Relaxed point defects in Zr6Sb2Si (P-62m)

Each is one defect in a periodic cell, named by the atoms that it adds and removes. Nearby atoms may have rearranged, and its site needn't be the most stable one. Unless it was free, the lattice is the bulk crystal's, which may come from another functional.

One interstitial O atom (OSb12Si6Zr36), relaxed in r2SCAN with the lattice free:
55
Lattice="7.6021 -0.0034 7.8995 -3.8043 6.5545 7.8998 -3.7984 -6.5513 7.8998" pbc="T T T"
Zr -0.926 -1.58 1.962
Zr 1.828 -0.024 1.964
Zr -0.917 1.577 1.971
Si 0.004 -0.003 3.945
Zr -0.908 -1.562 5.937
Zr 1.837 0 5.925
Zr -0.914 1.582 5.919
Zr -2.296 -3.966 7.891
Zr 1.487 -2.56 7.896
Zr -2.986 -0.004 7.896
Si 0.011 0.03 7.902
Zr 4.6 -0.003 7.89
Zr 1.511 2.585 7.9
Zr -2.298 3.967 7.893
Sb 3.795 -2.197 9.844
Sb -3.777 -2.187 9.873
Zr -0.9 -1.555 9.87
Zr 1.833 0.014 9.89
Zr -0.912 1.585 9.882
Sb -3.773 2.192 9.869
Sb 3.812 2.187 9.866
Sb -0.004 4.36 9.879
Sb -0.133 -4.344 10.009
Zr 1.512 -2.597 11.837
Zr 4.593 -0.008 11.833
Zr -2.335 -3.96 11.882
Zr -2.999 0.001 11.862
Si -0.007 0.017 11.875
Zr 1.523 2.604 11.85
Zr -2.294 3.968 11.862
Sb -3.934 2.211 13.682
Zr 2.877 -4.977 13.811
Sb 0.004 -4.364 13.83
Sb -3.806 -2.183 13.826
Sb 3.816 -2.194 13.812
Zr -0.92 -1.575 13.845
Zr -5.783 -0.014 13.804
Zr 1.882 0.009 13.772
Sb 3.831 2.191 13.806
Sb 0.001 4.349 13.832
Zr 2.877 4.975 13.802
Zr -0.95 1.57 13.92
Zr 1.547 -2.613 15.794
Si 0.197 -0.138 15.794
Zr -3.02 -0.016 15.796
O -1.966 1.837 15.791
Zr 1.619 2.59 15.789
Zr -0.959 1.569 17.669
Zr -0.922 -1.577 17.752
Zr 1.873 0.003 17.814
Zr 1.515 -2.584 19.734
Zr -3.011 0 19.739
Si -0.012 0.02 19.716
Zr 1.467 2.6 19.699
Si 0.002 0.004 23.686
